Relaxed point defects in V2WO8 (Cm)

Each is one defect in a periodic cell, named by the atoms that it adds and removes. Nearby atoms may have rearranged, and its site needn't be the most stable one. Unless it was free, the lattice is the bulk crystal's, which may come from another functional.

One interstitial O atom (O73V18W9, charge -1, atomic moments summing to 0.8 μB), loosely relaxed in r2SCAN:
100
Lattice="0 10.9936 0 9.4921 5.4968 -4.1075 0.0253 0 -12.321" pbc="T T T"
O 9.14 7.349 -16.074
O 9.161 11.001 -16.101
O 9.169 14.673 -16.081
O 7.224 11.036 -14.06
O 7.196 7.405 -14.017
O 7.219 14.648 -14.022
O 9.44 9.228 -13.908
W 3.658 3.581 -12.257
W 3.676 7.247 -12.278
V 9.468 9.322 -12.306
W 3.538 10.887 -12.331
O 5.39 10.865 -12.078
O 5.509 3.671 -11.974
O 7.567 5.565 -11.986
O 1.748 7.26 -11.974
O 5.494 7.387 -11.954
O 9.467 11.057 -11.981
O 3.608 12.762 -11.952
O 9.171 14.737 -11.972
O 1.753 3.657 -11.928
O 3.617 5.452 -11.894
O 9.169 7.338 -11.927
O 3.459 9.098 -11.93
O 1.698 11.056 -11.935
O 7.648 12.92 -11.876
O 7.631 9.183 -11.813
V 7.27 7.432 -11.502
V 7.263 14.807 -11.547
V 6.617 11.655 -11.065
O 5.75 12.576 -10.068
O 0.062 0.068 -9.855
O 3.626 3.595 -9.923
O 3.665 7.3 -9.896
O 7.203 7.343 -9.901
O 7.29 10.617 -9.9
O 3.604 10.871 -9.908
O 7.238 14.842 -9.947
O 0.054 7.371 -9.845
V 0.046 0.07 -8.253
W 3.586 3.574 -8.19
W 3.659 7.266 -8.165
V 0.08 7.356 -8.244
W 3.645 10.916 -8.178
O 1.788 3.51 -7.889
O 9.171 7.319 -7.864
O 1.805 7.495 -7.859
O 5.563 10.923 -7.88
O 1.799 11.02 -7.858
O 9.153 10.99 -7.857
O 9.147 14.653 -7.883
O 5.498 3.727 -7.84
O 3.566 5.46 -7.841
O 7.599 5.499 -7.786
O 5.521 7.289 -7.825
O 3.724 9.13 -7.759
O 3.78 12.765 -7.818
O 7.571 12.816 -7.818
O 7.623 9.132 -7.716
V 7.241 7.315 -7.383
V 7.235 10.976 -7.379
V 7.192 14.658 -7.421
O 0.024 0.013 -5.774
O 3.622 3.608 -5.78
O 3.631 7.227 -5.792
O 7.188 7.293 -5.781
O 3.652 10.969 -5.805
O 7.164 11.023 -5.778
O 7.18 14.652 -5.817
O 0.093 3.665 -5.733
O 0.028 7.335 -5.748
V 0.015 10.988 -4.172
W 3.634 3.594 -4.05
V 0.041 3.658 -4.13
V 9.457 5.512 -4.149
V 0.011 7.336 -4.144
W 3.623 7.253 -4.062
W 3.627 10.93 -4.076
O 1.748 7.306 -3.76
O 1.739 10.971 -3.794
O 5.492 3.637 -3.724
O 1.759 3.673 -3.723
O 3.632 5.449 -3.675
O 7.549 5.507 -3.664
O 5.484 7.332 -3.73
O 3.604 9.115 -3.736
O 7.557 9.177 -3.71
O 5.465 10.997 -3.716
O 3.588 12.784 -3.679
O 7.575 12.845 -3.708
V 7.208 7.372 -3.298
V 7.217 11.018 -3.326
V 7.224 14.661 -3.303
O 3.604 3.615 -1.666
O 3.63 7.261 -1.688
O 0.037 7.352 -1.664
O 3.493 10.895 -1.737
O 0.011 0.008 -1.643
O 0.065 3.659 -1.638
V 0.031 7.332 -0.06
V 0.026 3.678 -0.036

One interstitial V atom (O72V19W9, charge +5), loosely relaxed in r2SCAN:
100
Lattice="0 10.9936 0 9.4921 5.4968 -4.1075 0.0253 0 -12.321" pbc="T T T"
O 9.123 7.333 -16.062
O 9.141 11.033 -16.066
O 9.144 14.625 -16.068
O 7.195 7.334 -13.987
O 7.239 11.065 -13.924
O 7.243 14.597 -13.929
W 3.513 3.645 -12.264
W 3.748 7.317 -12.271
W 3.512 10.989 -12.264
V 0.064 7.33 -12.141
O 1.739 7.324 -12.06
O 9.183 11.017 -12.127
O 9.185 14.643 -12.127
O 5.511 3.765 -12.034
O 5.557 7.331 -11.955
O 5.51 10.891 -12.03
O 1.716 3.61 -11.914
O 3.607 5.491 -11.912
O 7.598 5.492 -11.926
O 9.172 7.333 -11.945
O 3.599 9.153 -11.913
O 7.597 9.174 -11.921
V 7.175 10.894 -11.87
O 1.716 11.057 -11.919
O 3.767 12.819 -11.905
V 7.175 14.763 -11.873
O 7.641 12.831 -11.841
V 7.288 7.332 -11.522
O 0.097 7.332 -10.053
O 7.248 11.155 -10.098
O 7.248 14.509 -10.1
O 0.075 0.054 -9.878
O 0.072 3.615 -9.875
O 3.672 3.651 -9.922
O 3.68 7.318 -9.928
O 7.237 7.331 -9.932
O 3.666 10.983 -9.923
O 9.461 9.266 -9.833
V 7.818 12.832 -9.809
O 9.459 16.39 -9.828
O 9.44 12.834 -9.73
V 0.113 7.332 -8.425
V 0.105 3.668 -8.279
V 0.104 10.996 -8.281
W 3.66 3.647 -8.196
V 9.493 5.496 -8.236
W 3.687 7.311 -8.201
V 9.494 9.168 -8.24
W 3.655 10.975 -8.196
O 1.789 3.643 -7.854
O 5.528 3.707 -7.858
O 1.746 7.327 -7.938
O 9.119 7.334 -7.886
O 1.787 11.03 -7.851
O 5.524 10.956 -7.859
O 7.473 12.83 -7.944
O 3.614 5.495 -7.826
O 5.518 7.334 -7.825
O 3.607 9.15 -7.825
O 3.687 12.819 -7.828
O 7.56 5.501 -7.721
O 7.561 9.168 -7.727
O 9.102 11.042 -7.726
O 9.101 14.618 -7.722
V 7.221 7.337 -7.344
V 7.173 10.899 -7.297
V 7.176 14.764 -7.291
O 3.665 3.666 -5.774
O 3.598 7.321 -5.789
O 3.662 10.974 -5.772
O 9.479 5.489 -5.706
O 7.192 7.339 -5.749
O 9.481 9.178 -5.704
O 7.114 11.033 -5.706
O 9.417 12.828 -5.746
O 7.114 14.631 -5.7
W 3.582 3.655 -4.057
V 9.437 5.499 -4.112
W 3.707 7.317 -4.071
V 9.437 9.164 -4.11
W 3.582 10.979 -4.055
O 1.714 3.658 -3.766
O 5.506 7.328 -3.758
O 1.714 11.007 -3.762
O 3.563 5.502 -3.689
O 3.561 9.144 -3.688
O 3.618 12.821 -3.704
O 5.46 3.7 -3.595
O 7.546 5.473 -3.626
O 1.736 7.328 -3.628
O 7.545 9.194 -3.625
O 5.46 10.964 -3.596
O 7.518 12.829 -3.625
V 0.101 7.331 -3.349
V 7.224 7.333 -3.261
V 7.145 11.018 -3.244
V 7.146 14.642 -3.248
O 3.498 3.643 -1.661
O 3.687 7.321 -1.67
O 3.502 10.994 -1.661

One interstitial W atom (O72V18W10, charge +6), loosely relaxed in r2SCAN:
100
Lattice="0 10.9936 0 9.4921 5.4968 -4.1075 0.0253 0 -12.321" pbc="T T T"
O 9.156 7.295 -16.124
O 9.154 11.037 -16.127
O 9.201 14.662 -16.106
O 7.2 7.325 -14.062
O 9.498 9.167 -14.077
O 7.198 11.008 -14.065
O 7.297 14.664 -14.013
W 3.501 3.651 -12.272
V 0.098 7.348 -12.299
W 3.746 7.315 -12.274
V 0.098 10.979 -12.297
W 3.745 10.981 -12.274
V 7.129 14.664 -12.349
O 1.773 7.299 -12.085
O 9.182 7.343 -12.082
O 1.773 11.022 -12.083
O 9.181 10.992 -12.085
O 5.506 3.664 -12.042
O 7.686 5.446 -12.012
O 7.687 12.887 -12.011
O 1.705 3.673 -11.941
O 3.654 5.486 -11.915
O 5.568 7.325 -11.904
O 3.614 9.155 -11.909
O 7.63 9.168 -11.868
O 5.566 11.004 -11.906
O 3.645 12.823 -11.913
O 9.325 14.664 -11.864
V 7.285 7.333 -11.519
V 7.284 11.002 -11.519
O 0.101 7.339 -10.055
O 0.1 10.993 -10.052
O 7.264 14.663 -9.966
W 8.99 14.663 -9.959
O 3.695 3.654 -9.92
O 7.31 7.233 -9.928
O 3.603 7.316 -9.923
O 3.603 10.979 -9.924
O 7.309 11.104 -9.929
O 9.496 9.168 -9.812
V 0.072 7.206 -8.451
V 0.073 0.136 -8.449
V 0.032 3.671 -8.376
W 3.601 3.646 -8.2
W 3.605 7.31 -8.201
V 9.44 9.167 -8.225
W 3.604 10.975 -8.202
O 1.73 3.672 -7.944
O 1.699 7.277 -7.885
O 1.699 11.058 -7.883
O 3.612 5.488 -7.818
O 9.139 7.325 -7.78
O 5.447 7.378 -7.833
O 3.503 9.155 -7.825
O 7.552 9.168 -7.813
O 5.446 10.956 -7.834
O 9.136 11.01 -7.778
O 3.61 12.823 -7.822
O 9.083 14.664 -7.829
O 5.484 3.672 -7.729
O 7.529 5.482 -7.633
O 7.528 12.854 -7.633
V 7.13 7.332 -7.381
V 7.13 11.005 -7.379
V 7.115 14.664 -7.231
O 3.527 7.329 -5.755
O 7.142 7.374 -5.785
O 9.484 9.162 -5.765
O 3.523 10.978 -5.755
O 7.141 10.963 -5.784
O 9.429 12.905 -5.777
O 9.429 16.424 -5.776
O 3.55 3.655 -5.747
O 7.129 14.666 -5.59
O 0.071 7.5 -5.423
O 0.066 10.834 -5.424
V 9.443 9.164 -4.171
W 3.481 3.655 -4.032
W 3.696 7.323 -4.043
W 3.693 10.979 -4.043
O 5.501 7.398 -3.797
O 5.498 10.929 -3.798
O 1.676 3.675 -3.696
O 3.637 5.49 -3.684
O 7.538 5.458 -3.662
O 3.453 9.156 -3.685
O 7.572 9.166 -3.706
O 3.625 12.822 -3.682
O 7.537 12.874 -3.663
O 5.461 3.665 -3.618
V 7.123 14.661 -3.58
V 0.085 0.124 -3.519
V 0.089 7.215 -3.523
O 1.757 7.211 -3.521
O 1.754 11.105 -3.523
V 7.223 7.332 -3.336
V 7.22 10.997 -3.338
O 3.516 3.654 -1.671
O 3.754 7.33 -1.673
O 3.751 10.976 -1.673

O in place of one V atom (O73V17W9, charge -1), loosely relaxed in r2SCAN:
99
Lattice="0 10.9936 0 9.4921 5.4968 -4.1075 0.0253 0 -12.321" pbc="T T T"
O 9.088 14.517 -16.054
O 9.102 10.983 -16.022
O 9.103 7.467 -15.904
O 7.193 7.336 -13.959
O 7.159 10.998 -13.987
O 7.267 14.625 -14.004
V 9.483 5.493 -12.325
W 3.551 3.653 -12.246
W 3.549 7.32 -12.243
W 3.786 10.978 -12.229
O 5.461 3.496 -11.954
O 1.74 7.218 -11.966
O 9.129 7.323 -11.953
O 1.62 10.811 -12.045
O 9.133 14.655 -11.958
O 1.743 3.772 -11.917
O 3.77 5.485 -11.937
O 7.512 5.486 -11.921
O 5.464 7.451 -11.921
O 7.595 9.184 -11.876
O 5.551 11.012 -11.931
O 9.219 10.996 -11.9
O 3.448 12.768 -11.895
O 7.608 12.801 -11.895
O 3.514 9.181 -11.829
V 7.165 7.325 -11.533
V 7.358 10.991 -11.488
V 7.168 14.646 -11.543
O 3.646 3.677 -9.87
O 3.616 7.255 -9.859
O 7.158 7.304 -9.93
O 3.562 10.99 -9.93
O 7.24 11.005 -9.894
O 7.151 14.653 -9.941
O 0.057 3.71 -9.789
O 0.078 7.295 -9.81
O 0.023 10.99 -9.803
V 9.48 5.484 -8.353
V 0.056 3.635 -8.192
V 0.055 7.354 -8.212
W 3.603 10.97 -8.187
W 3.663 3.643 -8.136
W 3.648 7.293 -8.126
O 9.14 7.31 -7.918
O 1.763 11.001 -7.865
O 5.488 10.975 -7.899
O 1.78 3.6 -7.82
O 5.513 3.712 -7.826
O 7.605 5.485 -7.792
O 5.506 7.278 -7.814
O 1.772 7.377 -7.801
O 3.654 9.149 -7.821
O 7.563 9.138 -7.781
O 9.111 10.979 -7.846
O 3.675 12.808 -7.807
O 7.553 12.831 -7.759
O 9.147 14.665 -7.835
O 3.572 5.476 -7.738
V 7.245 7.325 -7.403
V 7.198 10.977 -7.417
V 7.244 14.64 -7.378
O 3.671 3.611 -5.765
O 0.044 3.678 -5.762
O 3.658 7.333 -5.773
O 7.244 7.278 -5.802
O 0.032 10.945 -5.847
O 3.593 10.986 -5.805
O 7.115 10.963 -5.821
O 9.457 12.803 -5.757
O 7.189 14.701 -5.779
O 0.036 7.337 -5.714
O 9.493 9.07 -5.698
V 0.046 3.667 -4.153
V 9.392 12.818 -4.151
V 0.048 7.309 -4.107
V 9.401 9.156 -4.092
W 3.601 10.975 -4.072
W 3.688 3.627 -4.03
W 3.686 7.324 -4.038
O 5.456 3.487 -3.694
O 1.718 3.713 -3.743
O 3.664 5.48 -3.694
O 1.729 7.247 -3.722
O 5.46 7.491 -3.714
O 3.427 9.163 -3.694
O 7.478 9.204 -3.705
O 1.64 10.966 -3.723
O 5.4 10.974 -3.733
O 3.426 12.785 -3.66
O 7.473 12.755 -3.729
O 7.249 5.502 -3.601
V 7.181 10.987 -3.272
V 7.31 14.724 -3.286
V 7.285 7.251 -3.24
O 3.535 3.636 -1.655
O 3.571 7.363 -1.652
O 1.176 0.988 -1.562
O 3.67 10.931 -1.636
O 0.722 11.301 -0.633

O in place of one V atom (O73V17W9, charge -3), loosely relaxed in r2SCAN:
99
Lattice="0 10.9936 0 9.4921 5.4968 -4.1075 0.0253 0 -12.321" pbc="T T T"
O 9.084 7.489 -15.989
O 9.135 10.996 -16.002
O 9.087 14.508 -16.028
O 7.248 7.334 -13.986
O 7.194 11 -13.951
O 7.261 14.654 -14.002
W 3.57 3.654 -12.273
V 9.495 5.494 -12.302
W 3.584 7.305 -12.278
V 9.503 9.165 -12.301
W 3.569 10.978 -12.238
O 5.49 3.635 -11.953
O 1.737 3.723 -11.987
O 1.752 7.292 -11.989
O 3.69 5.48 -11.888
O 7.559 5.489 -11.924
O 5.506 7.297 -11.946
O 9.155 7.34 -11.937
O 3.712 9.113 -11.908
O 7.573 9.167 -11.889
O 1.778 10.863 -11.857
O 5.495 11.007 -11.905
O 9.167 10.995 -11.919
O 3.615 12.835 -11.885
O 7.583 12.821 -11.899
O 9.156 14.643 -11.949
V 7.192 7.324 -11.526
V 7.196 10.997 -11.511
V 7.186 14.655 -11.535
O 9.367 5.478 -9.964
O 3.61 3.688 -9.855
O 3.612 7.286 -9.854
O 7.157 7.319 -9.919
O 3.56 10.968 -9.893
O 7.201 11.005 -9.904
O 7.156 14.657 -9.929
O 0.061 3.701 -9.792
O 0.069 7.292 -9.806
O 0.052 10.999 -9.779
V 9.473 5.492 -8.363
V 0.017 7.324 -8.206
W 3.611 10.977 -8.156
W 3.625 3.655 -8.122
W 3.627 7.309 -8.121
O 9.145 7.312 -7.899
O 5.497 10.989 -7.928
O 9.122 10.995 -7.858
O 1.766 3.658 -7.808
O 5.506 3.674 -7.82
O 7.58 5.494 -7.77
O 1.765 7.331 -7.808
O 5.505 7.313 -7.816
O 7.564 9.15 -7.792
O 3.647 9.15 -7.79
O 1.77 10.991 -7.782
O 3.648 12.816 -7.801
O 7.565 12.841 -7.779
O 9.151 14.679 -7.846
O 3.635 5.487 -7.726
V 7.233 7.332 -7.402
V 7.203 10.993 -7.443
V 7.228 14.655 -7.386
O 3.655 3.621 -5.768
O 7.213 7.308 -5.799
O 3.65 7.356 -5.763
O 9.436 9.168 -5.756
O 3.777 10.982 -5.827
O 7.095 10.988 -5.846
O 9.45 12.8 -5.757
O 7.189 14.685 -5.783
O 0.041 3.673 -5.74
O 0.042 7.341 -5.719
V 0.045 3.671 -4.131
V 0.049 7.326 -4.111
V 9.409 9.176 -4.146
W 3.634 10.984 -4.097
V 9.415 12.816 -4.146
W 3.695 3.634 -4.028
W 3.7 7.338 -4.023
O 1.694 10.971 -4.043
O 5.459 3.494 -3.715
O 1.725 3.721 -3.735
O 3.658 5.489 -3.718
O 1.732 7.282 -3.723
O 5.467 7.488 -3.723
O 3.461 9.184 -3.668
O 7.466 9.238 -3.71
O 3.433 12.791 -3.687
O 7.478 12.753 -3.717
O 7.243 5.5 -3.619
O 5.413 11.003 -3.636
V 7.321 7.265 -3.27
V 7.322 14.737 -3.288
V 7.203 10.998 -3.239
O 3.582 3.647 -1.687
O 3.598 7.302 -1.693
O 0.879 11.408 -1.722
O 3.437 11.01 -1.645
O 0.52 11.064 -0.567

O in place of one V atom (O73V17W9, charge -2, atomic moments summing to 0.9 μB), loosely relaxed in r2SCAN:
99
Lattice="0 10.9936 0 9.4921 5.4968 -4.1075 0.0253 0 -12.321" pbc="T T T"
O 9.087 7.491 -15.969
O 9.126 11.002 -15.996
O 9.084 14.522 -16.019
O 7.241 7.346 -13.983
O 7.162 11.004 -13.97
O 7.252 14.639 -13.996
W 3.559 3.644 -12.261
V 9.487 5.493 -12.316
W 3.577 7.298 -12.264
W 3.648 10.957 -12.218
O 1.741 3.729 -11.962
O 1.763 7.296 -11.97
O 9.151 14.644 -11.96
O 5.482 3.588 -11.948
O 3.713 5.471 -11.894
O 7.558 5.484 -11.92
O 5.51 7.296 -11.94
O 9.15 7.335 -11.947
O 3.742 9.112 -11.876
O 7.577 9.174 -11.876
O 1.766 10.814 -11.906
O 5.516 11.028 -11.897
O 9.173 10.997 -11.913
O 3.576 12.803 -11.887
O 7.597 12.815 -11.89
V 7.19 7.322 -11.522
V 7.242 10.997 -11.49
V 7.181 14.65 -11.536
O 9.462 16.459 -9.967
O 3.615 3.675 -9.862
O 3.616 7.258 -9.852
O 7.17 7.309 -9.916
O 3.551 10.949 -9.912
O 7.216 11.008 -9.887
O 7.163 14.662 -9.932
O 0.03 0.006 -9.792
O 0.052 3.712 -9.791
O 0.071 7.286 -9.808
V 9.476 5.49 -8.364
V 0.023 3.662 -8.192
V 0.034 7.332 -8.208
W 3.601 10.953 -8.171
W 3.634 3.633 -8.129
W 3.637 7.286 -8.12
O 9.147 7.317 -7.905
O 5.487 10.989 -7.908
O 1.766 3.64 -7.814
O 5.503 3.694 -7.827
O 7.595 5.494 -7.782
O 1.767 7.348 -7.805
O 5.504 7.294 -7.815
O 3.654 9.141 -7.796
O 7.562 9.151 -7.786
O 1.769 10.991 -7.826
O 9.113 10.997 -7.849
O 3.655 12.803 -7.812
O 7.559 12.843 -7.768
O 9.146 14.675 -7.834
O 3.606 5.475 -7.723
V 7.24 7.336 -7.41
V 7.197 10.996 -7.432
V 7.229 14.653 -7.387
O 3.656 3.598 -5.766
O 3.653 7.343 -5.765
O 7.229 7.296 -5.808
O 3.666 10.977 -5.812
O 7.104 10.989 -5.835
O 7.186 14.699 -5.785
O 0.046 3.685 -5.748
O 0.046 7.344 -5.715
O 9.441 9.169 -5.73
O 9.456 12.816 -5.737
V 0.045 3.679 -4.14
V 0.053 7.325 -4.108
V 9.4 9.181 -4.123
W 3.61 10.972 -4.08
V 9.405 12.831 -4.129
W 3.687 3.618 -4.029
W 3.7 7.323 -4.028
O 1.657 10.946 -3.843
O 5.454 3.473 -3.707
O 1.719 3.735 -3.729
O 3.673 5.477 -3.713
O 1.734 7.268 -3.716
O 5.471 7.491 -3.725
O 3.457 9.17 -3.67
O 7.467 9.239 -3.711
O 5.4 11.009 -3.686
O 3.402 12.783 -3.671
O 7.48 12.762 -3.721
O 7.235 5.498 -3.61
V 7.315 7.258 -3.265
V 7.188 10.999 -3.255
V 7.31 14.734 -3.28
O 3.568 3.635 -1.672
O 3.592 7.302 -1.677
O 1.042 0.887 -1.564
O 3.549 10.975 -1.625
O 0.702 11.031 -0.724

O in place of one W atom (O73V18W8, charge -2), loosely relaxed in r2SCAN:
99
Lattice="0 10.9936 0 9.4921 5.4968 -4.1075 0.0253 0 -12.321" pbc="T T T"
O 9.175 10.961 -16.083
O 9.156 14.612 -16.084
O 9.134 7.344 -16.029
O 7.233 10.983 -14.06
O 7.167 7.323 -14.02
O 9.511 12.807 -13.959
O 7.189 14.598 -14.043
O 9.349 5.452 -13.934
O 9.506 9.133 -13.949
O 3.26 11.7 -12.595
W 3.653 7.581 -12.357
V 9.505 12.776 -12.356
W 3.654 3.783 -12.264
V 9.497 9.151 -12.347
O 3.576 9.273 -12.286
V 9.471 16.461 -12.339
V 0.131 10.973 -12.224
O 1.765 3.607 -11.978
O 1.775 7.303 -11.973
O 9.241 10.965 -11.988
O 5.494 3.523 -11.922
O 3.656 5.514 -11.932
O 7.534 5.455 -11.871
O 9.144 7.284 -11.947
O 5.5 7.374 -11.907
O 5.657 10.986 -11.854
O 9.15 14.639 -11.936
O 7.629 9.112 -11.84
O 3.589 12.749 -11.751
O 7.635 12.818 -11.842
V 7.207 7.31 -11.482
O 1.611 11.035 -11.517
V 7.227 14.605 -11.48
V 7.188 10.963 -11.382
O 3.641 3.669 -9.945
O 7.185 7.281 -9.876
O 3.639 7.439 -9.903
O 3.74 10.717 -9.865
O 7.182 14.637 -9.876
O 7.205 10.976 -9.732
W 3.621 3.619 -8.21
W 3.621 7.317 -8.176
W 3.625 10.9 -8.195
O 1.738 10.972 -7.95
O 3.67 12.787 -7.954
O 1.775 3.594 -7.883
O 1.76 7.344 -7.873
O 9.166 7.292 -7.873
O 9.201 10.967 -7.857
O 5.494 3.672 -7.824
O 3.61 5.479 -7.846
O 7.608 5.475 -7.789
O 5.498 7.289 -7.817
O 7.605 9.118 -7.801
O 5.491 10.963 -7.752
O 7.6 12.827 -7.781
O 9.169 14.659 -7.841
O 3.644 9.108 -7.657
V 7.211 10.97 -7.471
V 7.225 7.306 -7.419
V 7.221 14.64 -7.412
O 3.615 11.036 -5.868
O 7.243 10.96 -5.857
O 3.605 3.594 -5.794
O 7.214 7.292 -5.817
O 0.031 10.955 -5.771
O 7.198 14.664 -5.808
O 0.09 3.636 -5.733
O 0.087 7.317 -5.712
O 3.586 7.323 -5.726
V 0.03 10.97 -4.167
W 3.632 10.994 -4.15
V 0.042 3.643 -4.131
W 3.641 3.642 -4.061
V 0.039 7.301 -4.111
W 3.635 7.338 -3.992
O 5.489 3.619 -3.767
O 5.492 7.354 -3.769
O 1.768 10.995 -3.812
O 1.765 3.606 -3.718
O 3.608 5.471 -3.747
O 7.526 5.476 -3.67
O 1.75 7.344 -3.688
O 7.552 9.147 -3.711
O 5.464 10.978 -3.729
O 3.633 12.786 -3.671
O 7.566 12.795 -3.725
O 3.597 9.205 -3.646
V 7.224 7.294 -3.299
V 7.225 10.971 -3.333
V 7.234 14.634 -3.323
O 3.663 7.267 -1.769
O 3.65 3.672 -1.678
O 0.03 3.608 -1.647
O 0.041 7.302 -1.648
O 0.416 11.085 -1.503
O 2.803 11.984 -1.405
V 0.014 3.626 -0.044
V 0.043 7.297 -0.044

O in place of one W atom (O73V18W8, charge -4), loosely relaxed in r2SCAN:
99
Lattice="0 10.9936 0 9.4921 5.4968 -4.1075 0.0253 0 -12.321" pbc="T T T"
O 9.237 7.319 -16.149
O 9.128 10.992 -16.137
O 9.217 14.673 -16.146
O 7.291 14.685 -14.073
O 7.319 7.292 -14.045
O 7.285 10.982 -14.016
O 2.861 10.554 -13.374
W 3.679 3.585 -12.37
V 9.486 9.157 -12.354
O 1.873 10.885 -12.354
V 9.491 12.772 -12.337
W 3.658 7.308 -12.205
O 1.723 3.757 -12.107
O 5.57 3.661 -12.026
O 7.624 5.472 -11.956
O 1.704 7.211 -11.983
O 5.582 7.214 -11.968
O 9.182 7.307 -11.981
O 9.228 10.975 -11.988
O 9.171 14.639 -11.958
O 7.611 9.121 -11.87
O 7.619 12.826 -11.861
O 3.554 12.946 -11.865
O 3.645 5.412 -11.772
O 5.59 10.983 -11.808
O 3.638 8.944 -11.665
V 7.238 7.3 -11.5
V 7.229 14.644 -11.514
V 7.138 10.975 -11.41
O 9.311 5.525 -9.916
O 7.17 7.285 -9.891
O 7.128 14.68 -9.909
O 0.085 3.646 -9.85
O 3.623 7.161 -9.813
O 0.046 7.318 -9.832
O 0.256 10.965 -9.823
O 7.222 10.977 -9.76
O 3.628 3.596 -9.673
O 3.412 11.358 -9.647
V 9.441 5.479 -8.32
V 0.047 10.962 -8.224
W 3.597 7.359 -8.106
W 3.582 3.688 -7.959
W 3.554 11.101 -7.981
O 9.139 7.312 -7.87
O 3.635 9.187 -7.948
O 9.105 14.652 -7.904
O 1.717 3.639 -7.756
O 7.519 5.489 -7.766
O 5.484 7.342 -7.758
O 1.752 7.351 -7.792
O 7.565 9.142 -7.801
O 5.463 11.012 -7.815
O 9.169 10.994 -7.84
O 7.568 12.831 -7.8
O 5.499 3.639 -7.712
O 3.634 5.52 -7.639
O 1.704 10.957 -7.588
V 7.172 10.987 -7.485
V 7.201 7.326 -7.398
O 3.621 12.871 -7.378
V 7.205 14.646 -7.378
O 7.16 10.989 -5.869
O 7.2 7.337 -5.79
O 9.462 9.159 -5.842
O 7.246 14.639 -5.769
O 0.042 3.653 -5.7
O 3.609 3.877 -5.695
O 0.062 7.292 -5.721
O 3.701 10.757 -5.691
O 3.639 7.528 -5.619
V 0.02 3.652 -4.097
V 0.009 7.31 -4.117
W 3.644 3.733 -3.958
O 1.669 10.867 -4.014
W 3.597 10.998 -3.956
O 3.626 12.854 -3.97
W 3.628 7.419 -3.877
O 1.75 3.674 -3.707
O 5.524 3.719 -3.736
O 7.622 5.504 -3.742
O 5.529 7.341 -3.663
O 1.735 7.416 -3.704
O 7.579 9.149 -3.69
O 7.575 12.835 -3.694
O 3.601 5.577 -3.614
O 5.482 11.022 -3.613
O 3.662 9.224 -3.365
V 7.274 14.672 -3.354
V 7.265 7.318 -3.325
V 7.22 10.99 -3.293
O 3.027 11.586 -1.961
O 0.014 0.023 -1.795
O 3.668 3.565 -1.826
O 0.027 7.334 -1.705
O 3.618 7.333 -1.652
V 0.08 11.024 -0.195
V 0.026 3.688 -0.126
V 0.025 7.326 -0.096

O in place of one W atom (O73V18W8, charge -1, atomic moments summing to 0.8 μB), loosely relaxed in r2SCAN:
99
Lattice="0 10.9936 0 9.4921 5.4968 -4.1075 0.0253 0 -12.321" pbc="T T T"
O 9.141 14.607 -16.086
O 9.12 7.348 -16.029
O 9.145 10.964 -16.027
O 7.172 7.303 -13.995
O 7.193 14.614 -14.017
O 9.366 5.447 -13.916
O 7.192 10.977 -13.942
O 3.209 11.702 -12.67
W 3.639 7.578 -12.357
W 3.639 3.783 -12.274
O 3.571 9.27 -12.269
V 9.497 16.454 -12.324
V 0.114 10.971 -12.238
O 1.759 3.625 -11.978
O 1.767 7.291 -11.977
O 9.252 10.961 -11.982
O 5.491 3.504 -11.928
O 3.679 5.511 -11.933
O 7.532 5.45 -11.863
O 9.148 7.284 -11.943
O 5.503 7.388 -11.914
O 7.645 9.134 -11.874
O 5.622 10.961 -11.876
O 7.645 12.786 -11.881
O 9.151 14.63 -11.932
O 3.578 12.741 -11.816
V 7.2 7.295 -11.5
O 1.596 11.035 -11.54
V 7.299 10.956 -11.506
V 7.214 14.609 -11.5
O 3.649 3.65 -9.944
O 7.186 7.303 -9.896
O 3.645 7.427 -9.909
O 3.755 10.785 -9.897
O 7.163 10.973 -9.883
O 7.183 14.604 -9.898
O 9.494 16.449 -9.894
O 0.056 3.614 -9.84
O 0.062 7.324 -9.848
V 0.054 3.615 -8.24
W 3.651 3.626 -8.21
V 0.056 7.305 -8.247
W 3.647 7.325 -8.182
W 3.654 10.921 -8.218
O 1.791 3.584 -7.862
O 3.604 5.48 -7.857
O 9.165 7.295 -7.878
O 1.78 7.354 -7.851
O 1.763 10.967 -7.947
O 9.159 10.965 -7.854
O 3.686 12.791 -7.92
O 5.51 3.68 -7.831
O 7.612 5.472 -7.783
O 5.511 7.274 -7.821
O 7.596 9.127 -7.783
O 5.543 10.965 -7.845
O 7.591 12.813 -7.766
O 9.169 14.65 -7.848
O 3.673 9.123 -7.702
V 7.235 7.304 -7.405
V 7.227 10.966 -7.391
V 7.233 14.636 -7.398
O 3.716 11.015 -5.87
O 3.622 3.619 -5.795
O 7.215 7.295 -5.805
O 7.168 10.958 -5.787
O 7.198 14.655 -5.797
O 0.067 3.653 -5.736
O 0.062 7.293 -5.72
O 3.606 7.345 -5.73
O 9.493 9.137 -5.73
V 0.026 10.967 -4.183
W 3.642 10.998 -4.153
V 0.039 3.638 -4.133
W 3.643 3.66 -4.062
V 0.036 7.3 -4.116
V 9.49 9.134 -4.126
W 3.639 7.353 -3.996
O 1.769 10.993 -3.869
O 5.491 7.362 -3.751
O 1.756 3.622 -3.726
O 5.486 3.615 -3.746
O 3.612 5.482 -3.749
O 7.52 5.474 -3.657
O 1.741 7.327 -3.702
O 3.621 12.79 -3.699
O 7.553 12.78 -3.661
O 3.583 9.21 -3.638
O 7.54 9.162 -3.647
O 5.457 10.978 -3.629
V 7.22 7.288 -3.274
V 7.227 14.633 -3.297
V 7.205 10.97 -3.233
O 3.648 7.276 -1.768
O 3.633 3.676 -1.687
O 0.012 7.272 -1.63
O 0.397 11.089 -1.519
O 2.717 12.003 -1.463
V 0.029 7.29 -0.026
